Relaxed structures from a DFT study of these cases:
- MoOF4 adsorbed on amorphous Ta2O5 with 4.7 OH per nm²
- the reaction MoOF4 → MoOF3* + F* on amorphous Ta2O5 with 4.7 OH per nm²
- the reaction O-H* + MoOF4 → O-MoOF3* + HF on amorphous Ta2O5 with 4.7 OH per nm²
- the reaction O-H* + MoOF4 → O-MoF4(OH)* on amorphous Ta2O5 with 4.7 OH per nm²

They can include metastable forms and reference structures, such as a clean host or a free molecule. Learned potentials proposed many of the starting structures, and made any amorphous part.

A slab (F4H12MoO67Ta24), relaxed in r2SCAN+rVV10 with the first 49 atoms held:
108
Lattice="11.1278 0 0 -0.443 11.4116 0 0 0 30" pbc="T T F"
H 3.724 9.519 6
H 2.882 7.387 6.176
O 2.842 9.295 6.318
O 2.924 6.495 6.567
H 0.595 9.244 6.573
H 1.854 0.684 7.546
O 0.745 9.534 7.479
H 6.773 5.905 7.679
O 9.882 7.999 7.74
O 7.698 6.181 7.752
O 4.599 10.292 7.785
O 2.536 0.328 8.125
O 4.84 5.154 8.054
Ta 2.679 9.712 8.248
Ta 3.183 6.081 8.387
O 7.596 0.341 8.471
O 9.711 10.951 8.577
H 5.228 4.592 8.747
O 1.61 5.16 8.701
O 10.525 2.332 8.774
O 10.202 5.142 8.752
Ta 9.133 6.652 8.841
O 3.209 7.957 8.753
Ta 5.841 0.005 9.033
O 1.934 2.64 8.963
Ta 10.502 9.309 9.037
O 4.866 1.625 9.154
Ta 9.224 1.087 9.33
Ta 0.372 3.85 9.551
O 7.918 2.576 9.663
O 1.227 9.526 9.707
Ta 3.028 1.444 9.814
O 8.508 8.423 9.819
O 3.427 10.754 9.916
O -0.254 7.551 10.128
O 3.652 5.792 10.381
O 8.093 5.994 10.474
O 5.946 4.169 10.618
O 5.814 10.594 10.649
Ta 7.89 4.029 10.814
O 9.86 3.814 10.904
O 9.649 0.663 11.041
O 5.704 8.032 10.97
O 10.435 9.963 11.014
O 1.763 1.004 11.234
O 3.557 2.826 11.165
O 1.224 3.877 11.188
Ta 7.494 7.897 11.373
O 2.809 8.551 11.393
Ta 4.348 4.601 11.529
Ta 0.811 8.484 11.549
Ta 4.385 9.511 11.603
Ta 0.219 0.032 12.219
O 1.277 6.753 12.423
O 7.724 9.465 12.365
O 3.799 11.193 12.518
O -0.055 2.044 12.568
O 7.974 3.59 12.584
Ta 1.942 2.688 12.714
O 1.035 10.028 12.677
O 5.392 5.52 12.846
O 10.355 8.108 12.933
Ta 10.014 3.63 13.033
O 2.981 4.574 12.996
O 7.739 6.866 13.022
O 9.969 5.479 13.143
O 4.815 8.942 13.318
O 3.56 2.268 13.679
O 9.726 11.095 13.679
O 1.626 0.864 13.761
O 0.819 3.92 13.82
Ta 1.787 5.809 13.908
O 7.163 0.106 14.147
Ta 3.49 0.354 14.086
Ta 8.116 10.274 14.069
Ta 6.494 5.889 14.32
Ta 9.565 7.094 14.25
O 3.055 7.064 14.466
O 9.306 3.088 14.674
O 8.394 8.574 14.839
O 0.232 6.522 14.998
O 2.948 10.017 14.955
O 8.299 5.701 15.135
Ta 4.11 8.527 15.175
O 6.375 4.25 15.271
O 5.638 7.14 15.299
O 4.839 0.791 15.439
O 5.683 9.693 15.832
Ta 6.589 0.445 16.03
Ta 8.123 3.861 16.026
O 1.8 5.222 16.014
O 8.068 10.909 16.075
O 7.407 2.101 16.343
H 6.326 9.125 16.273
F 9.803 7.316 16.392
F 10.133 4.524 16.492
H 2.358 4.682 16.584
H 8.441 10.416 16.811
Mo 0.266 6.139 17.014
O 3.652 8.217 16.981
O 1.078 7.527 17.459
H 2.822 8.129 17.463
O 7.963 4.428 17.808
O 6.308 0.019 17.861
F 1.066 4.958 18.23
H 5.45 10.653 18.24
H 8.638 4.912 18.305
F 10.146 6.157 18.434

A slab (F4H12MoO67Ta24), relaxed in r2SCAN+rVV10 with the first 49 atoms held:
108
Lattice="11.1278 0 0 -0.443 11.4116 0 0 0 30" pbc="T T F"
H 3.724 9.519 6
H 2.882 7.387 6.176
O 2.842 9.295 6.318
O 2.924 6.495 6.567
H 0.595 9.244 6.573
H 1.854 0.684 7.546
O 0.745 9.534 7.479
H 6.773 5.905 7.679
O 9.882 7.999 7.74
O 7.698 6.181 7.752
O 4.599 10.292 7.785
O 2.536 0.328 8.125
O 4.84 5.154 8.054
Ta 2.679 9.712 8.248
Ta 3.183 6.081 8.387
O 7.596 0.341 8.471
O 9.711 10.951 8.577
H 5.228 4.592 8.747
O 1.61 5.16 8.701
O 10.525 2.332 8.774
O 10.202 5.142 8.752
Ta 9.133 6.652 8.841
O 3.209 7.957 8.753
Ta 5.841 0.005 9.033
O 1.934 2.64 8.963
Ta 10.502 9.309 9.037
O 4.866 1.625 9.154
Ta 9.224 1.087 9.33
Ta 0.372 3.85 9.551
O 7.918 2.576 9.663
O 1.227 9.526 9.707
Ta 3.028 1.444 9.814
O 8.508 8.423 9.819
O 3.427 10.754 9.916
O -0.254 7.551 10.128
O 3.652 5.792 10.381
O 8.093 5.994 10.474
O 5.946 4.169 10.618
O 5.814 10.594 10.649
Ta 7.89 4.029 10.814
O 9.86 3.814 10.904
O 9.649 0.663 11.041
O 5.704 8.032 10.97
O 10.435 9.963 11.014
O 1.763 1.004 11.234
O 3.557 2.826 11.165
O 1.224 3.877 11.188
Ta 7.494 7.897 11.373
O 2.809 8.551 11.393
Ta 4.348 4.601 11.529
Ta 0.812 8.484 11.549
Ta 4.386 9.51 11.604
Ta 0.22 0.031 12.219
O 1.275 6.752 12.421
O 7.726 9.465 12.366
O 3.799 11.192 12.518
O -0.054 2.044 12.567
O 7.974 3.591 12.584
Ta 1.943 2.688 12.714
O 1.035 10.028 12.677
O 5.391 5.521 12.846
O 10.354 8.108 12.933
Ta 10.016 3.629 13.033
O 2.981 4.573 12.995
O 7.738 6.865 13.02
O 9.972 5.479 13.144
O 4.814 8.941 13.319
O 3.56 2.267 13.679
O 9.726 11.097 13.68
O 1.626 0.863 13.761
O 0.819 3.918 13.821
Ta 1.786 5.81 13.907
O 7.159 0.095 14.149
Ta 3.49 0.352 14.085
Ta 8.119 10.272 14.07
Ta 6.493 5.89 14.319
Ta 9.567 7.092 14.251
O 3.058 7.061 14.458
O 9.305 3.084 14.672
O 8.394 8.572 14.839
O 0.235 6.529 14.999
O 2.948 10.016 14.955
O 8.299 5.699 15.131
Ta 4.107 8.525 15.177
O 6.372 4.251 15.27
O 5.639 7.142 15.3
O 4.838 0.789 15.44
O 5.671 9.691 15.848
Ta 6.587 0.442 16.033
Ta 8.122 3.859 16.021
O 1.801 5.227 16.015
O 8.064 10.903 16.077
O 7.405 2.098 16.337
H 6.327 9.12 16.267
F 9.799 7.307 16.396
F 10.135 4.522 16.484
H 2.348 4.667 16.577
H 8.44 10.415 16.814
Mo 0.263 6.133 17.015
O 3.633 8.202 16.976
O 1.068 7.521 17.472
H 2.803 8.103 17.455
O 7.966 4.423 17.804
O 6.308 0.027 17.867
F 1.061 4.945 18.226
H 8.643 4.91 18.297
H 5.453 10.662 18.251
F 10.14 6.141 18.434

A slab (F4H12MoO67Ta24), relaxed in r2SCAN+rVV10 with the first 49 atoms held:
108
Lattice="11.1278 0 0 -0.443 11.4116 0 0 0 30" pbc="T T F"
H 3.724 9.519 6
H 2.882 7.387 6.176
O 2.842 9.295 6.318
O 2.924 6.495 6.567
H 0.595 9.244 6.573
H 1.854 0.684 7.546
O 0.745 9.534 7.479
H 6.773 5.905 7.679
O 9.882 7.999 7.74
O 7.698 6.181 7.752
O 4.599 10.292 7.785
O 2.536 0.328 8.125
O 4.84 5.154 8.054
Ta 2.679 9.712 8.248
Ta 3.183 6.081 8.387
O 7.596 0.341 8.471
O 9.711 10.951 8.577
H 5.228 4.592 8.747
O 1.61 5.16 8.701
O 10.525 2.332 8.774
O 10.202 5.142 8.752
Ta 9.133 6.652 8.841
O 3.209 7.957 8.753
Ta 5.841 0.005 9.033
O 1.934 2.64 8.963
Ta 10.502 9.309 9.037
O 4.866 1.625 9.154
Ta 9.224 1.087 9.33
Ta 0.372 3.85 9.551
O 7.918 2.576 9.663
O 1.227 9.526 9.707
Ta 3.028 1.444 9.814
O 8.508 8.423 9.819
O 3.427 10.754 9.916
O -0.254 7.551 10.128
O 3.652 5.792 10.381
O 8.093 5.994 10.474
O 5.946 4.169 10.618
O 5.814 10.594 10.649
Ta 7.89 4.029 10.814
O 9.86 3.814 10.904
O 9.649 0.663 11.041
O 5.704 8.032 10.97
O 10.435 9.963 11.014
O 1.763 1.004 11.234
O 3.557 2.826 11.165
O 1.224 3.877 11.188
Ta 7.494 7.897 11.373
O 2.809 8.551 11.393
Ta 4.334 4.605 11.546
Ta 0.82 8.476 11.545
Ta 4.327 9.594 11.639
Ta 0.222 0.004 12.235
O -0.065 2.03 12.547
O 1.397 6.796 12.534
O 7.695 9.385 12.506
O 8.007 3.563 12.598
Ta 1.951 2.68 12.689
O 1.027 9.994 12.689
O 3.72 11.111 12.685
O 10.35 8.052 12.779
O 2.939 4.614 12.948
O 5.418 5.426 12.909
Ta 10.042 3.602 12.973
O 10.018 5.438 12.962
O 7.753 6.819 13.023
O 4.769 8.812 13.309
O 1.636 0.875 13.684
O 3.576 2.324 13.685
O 9.77 10.973 13.688
O 0.803 3.921 13.809
Ta 1.758 5.819 14.021
Ta 9.688 6.993 14.132
O 7.518 0.248 14.193
Ta 8.19 10.147 14.204
Ta 3.458 0.449 14.326
Ta 6.579 5.83 14.327
O 9.406 3.118 14.746
O 2.989 7.04 14.816
H 3.324 3.655 14.974
O 0.19 6.472 14.99
O 8.777 8.461 15.015
Ta 4.194 8.505 15.124
O 3.101 10.037 15.094
O 5.133 0.841 15.245
O 8.426 5.646 15.156
O 6.429 4.205 15.334
O 5.687 7.047 15.305
O 6.123 9.619 15.368
O 2.799 4.209 15.597
Ta 6.76 0.399 16.008
F 2.691 1.332 16.018
Ta 8.177 3.745 15.983
H 6.467 9.114 16.117
O 8.253 10.866 16.185
O 7.499 2.054 16.54
F 0.646 2.972 16.646
H 8.552 10.327 16.922
O 4.295 8.56 17.081
Mo 2.396 3.234 17.243
F 4.222 2.988 17.445
O 8.827 4.336 17.639
H 4.603 7.795 17.576
O 5.73 11.036 17.628
H 5.166 10.253 17.746
H 9.717 4.325 18.001
O 2.122 4.589 18.165
F 2.127 1.913 18.507

A slab (F4H12MoO67Ta24), relaxed in r2SCAN+rVV10 with the first 49 atoms held:
108
Lattice="11.1278 0 0 -0.443 11.4116 0 0 0 30" pbc="T T F"
H 3.724 9.519 6
H 2.882 7.387 6.176
O 2.842 9.295 6.318
O 2.924 6.495 6.567
H 0.595 9.244 6.573
H 1.854 0.684 7.546
O 0.745 9.534 7.479
H 6.773 5.905 7.679
O 9.882 7.999 7.74
O 7.698 6.181 7.752
O 4.599 10.292 7.785
O 2.536 0.328 8.125
O 4.84 5.154 8.054
Ta 2.679 9.712 8.248
Ta 3.183 6.081 8.387
O 7.596 0.341 8.471
O 9.711 10.951 8.577
H 5.228 4.592 8.747
O 1.61 5.16 8.701
O 10.525 2.332 8.774
O 10.202 5.142 8.752
Ta 9.133 6.652 8.841
O 3.209 7.957 8.753
Ta 5.841 0.005 9.033
O 1.934 2.64 8.963
Ta 10.502 9.309 9.037
O 4.866 1.625 9.154
Ta 9.224 1.087 9.33
Ta 0.372 3.85 9.551
O 7.918 2.576 9.663
O 1.227 9.526 9.707
Ta 3.028 1.444 9.814
O 8.508 8.423 9.819
O 3.427 10.754 9.916
O -0.254 7.551 10.128
O 3.652 5.792 10.381
O 8.093 5.994 10.474
O 5.946 4.169 10.618
O 5.814 10.594 10.649
Ta 7.89 4.029 10.814
O 9.86 3.814 10.904
O 9.649 0.663 11.041
O 5.704 8.032 10.97
O 10.435 9.963 11.014
O 1.763 1.004 11.234
O 3.557 2.826 11.165
O 1.224 3.877 11.188
Ta 7.494 7.897 11.373
O 2.809 8.551 11.393
Ta 0.817 8.452 11.534
Ta 4.329 4.61 11.552
Ta 4.377 9.515 11.627
Ta 0.234 0.004 12.219
O 1.258 6.743 12.378
O 7.719 9.404 12.466
O 3.769 11.194 12.537
O -0.048 2.033 12.555
O 8.009 3.525 12.588
Ta 1.957 2.712 12.719
O 1.005 9.994 12.709
O 10.267 8.093 12.75
O 2.917 4.597 12.935
O 5.386 5.484 12.908
Ta 10.044 3.6 12.968
O 9.98 5.444 12.983
O 7.714 6.834 13.003
O 4.794 8.962 13.354
O 3.579 2.285 13.667
O 9.708 11.107 13.692
O 1.623 0.875 13.752
O 0.783 3.926 13.826
Ta 1.7 5.837 13.962
Ta 3.469 0.382 14.102
Ta 9.664 7.014 14.102
Ta 8.198 10.164 14.166
O 6.715 11.313 14.235
Ta 6.504 5.949 14.339
O 3.013 7.136 14.314
O 9.394 3.174 14.74
O 0.174 6.61 14.946
O 8.663 8.483 14.963
O 2.895 10.059 14.997
O 8.362 5.685 15.14
Ta 3.991 8.529 15.176
O 6.308 4.332 15.339
O 5.627 7.209 15.285
O 4.829 0.785 15.463
O 2.512 4.972 15.692
H 3.465 5.117 15.73
Ta 8.068 3.78 15.902
Ta 6.537 0.358 16.069
O 5.465 9.686 16.074
O 7.365 2.044 16.229
O 8.014 10.768 16.168
F 1.988 2.375 16.366
H 6.1 9.102 16.507
O 3.383 7.948 16.866
H 8.422 10.348 16.929
F 0.273 4.276 16.978
H 2.94 7.215 17.309
Mo 2.025 3.84 17.514
F 3.874 3.75 17.562
O 8.658 4.226 17.617
H 9.594 4.37 17.82
O 6.343 0.131 17.95
F 2.152 5.569 18.249
H 5.466 10.858 18.46
O 1.657 3.039 18.929

A slab (F4H12MoO67Ta24), relaxed in r2SCAN+rVV10 with the first 49 atoms held:
108
Lattice="11.1278 0 0 -0.443 11.4116 0 0 0 30" pbc="T T F"
H 3.724 9.519 6
H 2.882 7.387 6.176
O 2.842 9.295 6.318
O 2.924 6.495 6.567
H 0.595 9.244 6.573
H 1.854 0.684 7.546
O 0.745 9.534 7.479
H 6.773 5.905 7.679
O 9.882 7.999 7.74
O 7.698 6.181 7.752
O 4.599 10.292 7.785
O 2.536 0.328 8.125
O 4.84 5.154 8.054
Ta 2.679 9.712 8.248
Ta 3.183 6.081 8.387
O 7.596 0.341 8.471
O 9.711 10.951 8.577
H 5.228 4.592 8.747
O 1.61 5.16 8.701
O 10.525 2.332 8.774
O 10.202 5.142 8.752
Ta 9.133 6.652 8.841
O 3.209 7.957 8.753
Ta 5.841 0.005 9.033
O 1.934 2.64 8.963
Ta 10.502 9.309 9.037
O 4.866 1.625 9.154
Ta 9.224 1.087 9.33
Ta 0.372 3.85 9.551
O 7.918 2.576 9.663
O 1.227 9.526 9.707
Ta 3.028 1.444 9.814
O 8.508 8.423 9.819
O 3.427 10.754 9.916
O -0.254 7.551 10.128
O 3.652 5.792 10.381
O 8.093 5.994 10.474
O 5.946 4.169 10.618
O 5.814 10.594 10.649
Ta 7.89 4.029 10.814
O 9.86 3.814 10.904
O 9.649 0.663 11.041
O 5.704 8.032 10.97
O 10.435 9.963 11.014
O 1.763 1.004 11.234
O 3.557 2.826 11.165
O 1.224 3.877 11.188
Ta 7.494 7.897 11.373
O 2.809 8.551 11.393
Ta 4.325 4.609 11.551
Ta 0.799 8.426 11.553
Ta 4.368 9.524 11.578
Ta -0.219 11.406 12.227
O 1.238 6.763 12.42
O 7.703 9.394 12.478
O 3.764 11.179 12.516
O -0.041 2.034 12.561
O 8.005 3.514 12.589
Ta 1.952 2.715 12.717
O 10.217 8.085 12.721
O 0.991 9.986 12.72
O 5.382 5.496 12.878
Ta 10.03 3.588 12.988
O 2.921 4.594 12.956
O 9.975 5.423 12.993
O 7.709 6.81 12.989
O 4.858 9.006 13.329
O 3.575 2.264 13.66
O 9.68 11.109 13.689
O 1.617 0.87 13.777
O 0.798 3.918 13.857
Ta 1.725 5.822 14.026
Ta 3.464 0.361 14.085
Ta 9.643 7.012 14.093
Ta 8.177 10.154 14.183
Ta 6.509 5.921 14.315
O 3.038 7.175 14.25
O 6.675 11.276 14.254
O 9.395 3.159 14.757
O 0.142 6.639 14.925
Ta 4.055 8.542 15.045
O 8.662 8.479 14.968
O 2.89 10.024 14.975
O 8.342 5.667 15.152
O 5.677 7.229 15.211
O 6.301 4.269 15.279
O 4.8 0.769 15.46
O 2.389 5.332 15.827
Ta 8.02 3.748 15.898
Ta 6.502 0.32 16.099
O 5.398 9.674 16.111
O 7.361 2.006 16.25
O 7.977 10.739 16.193
H 1.976 4.676 16.395
H 3.093 6.816 16.615
O 3.513 7.693 16.811
H 5.853 9.122 16.772
H 8.323 10.238 16.936
O 8.63 4.203 17.608
O 6.259 0.108 17.964
F 5.933 7.979 18.121
H 8.51 4.972 18.17
F 4.486 5.847 18.449
H 5.278 10.877 18.442
F 3.986 9.473 18.784
Mo 4.24 7.618 18.921
F 2.442 7.358 19.229
O 4.776 7.544 20.494

A slab (F4H12MoO67Ta24), relaxed in r2SCAN+rVV10 with the first 49 atoms held:
108
Lattice="11.1278 0 0 -0.443 11.4116 0 0 0 30" pbc="T T F"
H 3.724 9.519 6
H 2.882 7.387 6.176
O 2.842 9.295 6.318
O 2.924 6.495 6.567
H 0.595 9.244 6.573
H 1.854 0.684 7.546
O 0.745 9.534 7.479
H 6.773 5.905 7.679
O 9.882 7.999 7.74
O 7.698 6.181 7.752
O 4.599 10.292 7.785
O 2.536 0.328 8.125
O 4.84 5.154 8.054
Ta 2.679 9.712 8.248
Ta 3.183 6.081 8.387
O 7.596 0.341 8.471
O 9.711 10.951 8.577
H 5.228 4.592 8.747
O 1.61 5.16 8.701
O 10.525 2.332 8.774
O 10.202 5.142 8.752
Ta 9.133 6.652 8.841
O 3.209 7.957 8.753
Ta 5.841 0.005 9.033
O 1.934 2.64 8.963
Ta 10.502 9.309 9.037
O 4.866 1.625 9.154
Ta 9.224 1.087 9.33
Ta 0.372 3.85 9.551
O 7.918 2.576 9.663
O 1.227 9.526 9.707
Ta 3.028 1.444 9.814
O 8.508 8.423 9.819
O 3.427 10.754 9.916
O -0.254 7.551 10.128
O 3.652 5.792 10.381
O 8.093 5.994 10.474
O 5.946 4.169 10.618
O 5.814 10.594 10.649
Ta 7.89 4.029 10.814
O 9.86 3.814 10.904
O 9.649 0.663 11.041
O 5.704 8.032 10.97
O 10.435 9.963 11.014
O 1.763 1.004 11.234
O 3.557 2.826 11.165
O 1.224 3.877 11.188
Ta 7.494 7.897 11.373
O 2.809 8.551 11.393
Ta 0.816 8.468 11.525
Ta 4.335 4.611 11.553
Ta 4.379 9.509 11.634
Ta 0.228 0.009 12.221
O 1.262 6.74 12.349
O 7.72 9.406 12.466
O 3.77 11.186 12.545
O -0.049 2.031 12.55
O 8.01 3.525 12.587
Ta 1.958 2.702 12.717
O 10.276 8.092 12.743
O 1.007 9.999 12.708
O 5.39 5.488 12.904
Ta 10.048 3.604 12.964
O 2.93 4.591 12.953
O 9.986 5.447 12.972
O 7.714 6.835 13.003
O 4.775 8.94 13.358
O 3.568 2.273 13.674
O 9.706 11.108 13.692
O 1.614 0.869 13.752
O 0.786 3.926 13.809
Ta 1.701 5.849 13.914
Ta 3.458 0.365 14.108
Ta 9.666 7.016 14.097
Ta 8.196 10.165 14.167
O 6.708 11.31 14.23
Ta 6.501 5.945 14.348
O 3.007 7.095 14.372
O 9.411 3.175 14.737
O 0.181 6.611 14.925
O 8.674 8.489 14.961
O 2.904 10.044 15.008
O 8.371 5.691 15.131
Ta 4.003 8.515 15.207
O 5.653 7.232 15.286
O 6.328 4.343 15.358
O 4.821 0.788 15.457
O 2.327 4.9 15.737
Ta 8.095 3.788 15.906
Ta 6.536 0.372 16.058
O 5.468 9.699 16.079
O 7.367 2.054 16.221
O 8.007 10.775 16.167
F 1.817 2.399 16.448
H 6.115 9.121 16.501
O 3.413 7.953 16.896
H 8.443 10.384 16.928
Mo 2.206 4.04 17.256
O 4.01 3.635 17.429
F 0.309 4.28 17.387
H 3.045 7.209 17.395
O 8.726 4.218 17.602
H 9.68 4.276 17.803
O 6.311 0.172 17.943
H 4.309 3.118 18.188
F 2.364 5.678 18.203
H 5.461 10.872 18.44
F 1.997 3.211 18.951

A slab (H12O66Ta24), relaxed in r2SCAN+rVV10 with the first 49 atoms held:
102
Lattice="11.1278 0 0 -0.443 11.4116 0 0 0 30" pbc="T T F"
H 3.724 9.519 6
H 2.882 7.387 6.176
O 2.842 9.295 6.318
O 2.924 6.495 6.567
H 0.595 9.244 6.573
H 1.854 0.684 7.546
O 0.745 9.534 7.479
H 6.773 5.905 7.679
O 9.882 7.999 7.74
O 7.698 6.181 7.752
O 4.599 10.291 7.785
O 2.536 0.328 8.125
O 4.84 5.154 8.054
Ta 2.679 9.712 8.248
Ta 3.183 6.081 8.387
O 7.596 0.341 8.471
O 9.711 10.951 8.577
H 5.228 4.593 8.747
O 1.61 5.16 8.701
O 10.525 2.332 8.774
O 10.202 5.142 8.752
Ta 9.133 6.652 8.841
O 3.209 7.957 8.753
Ta 5.841 0.005 9.033
O 1.934 2.64 8.963
Ta 10.502 9.309 9.037
O 4.866 1.625 9.154
Ta 9.224 1.087 9.33
Ta 0.371 3.85 9.551
O 7.918 2.576 9.663
O 1.227 9.525 9.707
Ta 3.028 1.444 9.814
O 8.508 8.423 9.819
O 3.427 10.754 9.916
O -0.254 7.551 10.129
O 3.652 5.793 10.381
O 8.093 5.995 10.474
O 5.946 4.169 10.618
O 5.814 10.594 10.649
Ta 7.89 4.029 10.814
O 9.86 3.814 10.904
O 9.649 0.663 11.041
O 5.704 8.032 10.97
O 10.435 9.963 11.014
O 1.763 1.004 11.234
O 3.557 2.826 11.165
O 1.224 3.877 11.188
Ta 7.494 7.897 11.373
O 2.809 8.551 11.393
Ta 4.336 4.611 11.547
Ta 0.837 8.477 11.509
Ta 4.397 9.509 11.647
Ta 0.221 0.01 12.223
O 1.211 6.696 12.273
O 7.735 9.405 12.461
O 3.732 11.212 12.51
O -0.053 2.036 12.551
O 8.012 3.53 12.59
Ta 1.957 2.692 12.725
O 1.01 10.004 12.709
O 10.282 8.104 12.751
O 5.397 5.514 12.876
Ta 10.052 3.603 12.974
O 2.953 4.575 12.981
O 9.985 5.446 12.992
O 7.734 6.837 13.004
O 4.842 9.013 13.335
O 3.52 2.248 13.732
O 9.69 11.111 13.695
O 1.577 0.857 13.758
O 0.806 3.928 13.834
Ta 1.711 5.884 13.849
Ta 3.414 0.29 14.092
Ta 9.681 7.026 14.092
O 3.033 7.154 14.106
Ta 8.188 10.152 14.166
O 6.685 11.276 14.237
Ta 6.506 5.968 14.319
O 9.4 3.172 14.738
O 0.208 6.645 14.906
O 8.673 8.481 14.971
O 2.839 10.027 15.034
O 8.347 5.676 15.161
O 6.273 4.316 15.271
O 5.644 7.231 15.264
Ta 3.929 8.451 15.251
O 4.784 0.742 15.449
Ta 8.01 3.751 15.858
O 2.415 5.312 15.907
H 3.124 4.66 15.956
Ta 6.485 0.318 16.055
O 7.323 2.025 16.192
O 5.384 9.68 16.15
O 7.972 10.748 16.174
H 2.758 6.168 16.355
H 6.048 9.099 16.537
O 3.28 7.635 16.688
H 8.397 10.353 16.938
O 8.555 4.166 17.609
H 9.033 4.94 17.914
O 6.331 0.184 17.96
H 5.462 10.902 18.466

A slab (F3H11MoO67Ta24), relaxed in r2SCAN+rVV10 with the first 49 atoms held:
106
Lattice="11.1278 0 0 -0.443 11.4116 0 0 0 30" pbc="T T F"
H 3.724 9.519 6
H 2.882 7.387 6.176
O 2.842 9.295 6.318
O 2.924 6.495 6.567
H 0.595 9.244 6.573
H 1.854 0.684 7.546
O 0.745 9.534 7.479
H 6.773 5.905 7.679
O 9.882 7.999 7.74
O 7.698 6.181 7.752
O 4.599 10.291 7.785
O 2.536 0.328 8.125
O 4.84 5.154 8.054
Ta 2.679 9.712 8.248
Ta 3.183 6.081 8.387
O 7.596 0.341 8.471
O 9.711 10.951 8.577
H 5.228 4.593 8.747
O 1.61 5.16 8.701
O 10.525 2.332 8.774
O 10.202 5.142 8.752
Ta 9.133 6.652 8.841
O 3.209 7.957 8.753
Ta 5.841 0.005 9.033
O 1.934 2.64 8.963
Ta 10.502 9.309 9.037
O 4.866 1.625 9.154
Ta 9.224 1.087 9.33
Ta 0.371 3.85 9.551
O 7.918 2.576 9.663
O 1.227 9.525 9.707
Ta 3.028 1.444 9.814
O 8.508 8.423 9.819
O 3.427 10.754 9.916
O -0.254 7.551 10.129
O 3.652 5.793 10.381
O 8.093 5.995 10.474
O 5.946 4.169 10.618
O 5.814 10.594 10.649
Ta 7.89 4.029 10.814
O 9.86 3.814 10.904
O 9.649 0.663 11.041
O 5.704 8.032 10.97
O 10.435 9.963 11.014
O 1.763 1.004 11.234
O 3.557 2.826 11.165
O 1.224 3.877 11.188
Ta 7.494 7.897 11.373
O 2.809 8.551 11.393
Ta 4.317 4.614 11.562
Ta 0.796 8.396 11.579
Ta 4.361 9.514 11.557
Ta -0.204 11.392 12.215
O 1.301 6.815 12.517
O 7.669 9.404 12.481
O -0.043 2.017 12.56
O 7.996 3.5 12.579
O 3.798 11.131 12.557
Ta 1.947 2.721 12.711
O 10.2 8.067 12.714
O 1.006 9.977 12.716
O 5.358 5.528 12.893
Ta 10.016 3.576 12.976
O 2.902 4.604 12.952
O 9.938 5.415 13.011
O 7.675 6.823 13.01
O 4.836 8.889 13.311
O 3.606 2.268 13.628
O 9.718 11.06 13.681
O 1.645 0.877 13.784
O 0.755 3.91 13.809
Ta 3.494 0.397 14.097
Ta 1.689 5.765 14.141
Ta 9.617 7.018 14.104
O 7.264 0.102 14.207
Ta 8.173 10.194 14.17
Ta 6.493 5.891 14.341
O 2.955 7.186 14.555
O 9.382 3.142 14.758
O 0.102 6.609 14.962
O 8.649 8.502 14.96
Ta 4.088 8.578 15.028
O 2.94 10.047 15.029
O 6.345 4.217 15.204
O 8.329 5.687 15.161
O 5.606 7.075 15.411
O 4.842 0.803 15.452
O 2.279 4.956 15.731
O 5.705 9.694 15.734
Ta 8.084 3.783 15.93
Ta 6.579 0.391 16.036
O 8.079 10.829 16.155
O 7.353 2.081 16.367
H 2.951 5.051 16.417
H 6.155 9.213 16.453
H 8.364 10.267 16.883
O 3.981 8.089 17.08
F 4.273 5.4 17.437
O 8.87 4.205 17.573
F 6.718 5.887 17.712
F 6.512 8.387 17.843
Mo 5.162 7 17.866
O 5.886 11.338 17.853
H 8.533 4.868 18.186
H 5.901 10.524 18.362
O 4.808 7.081 19.488
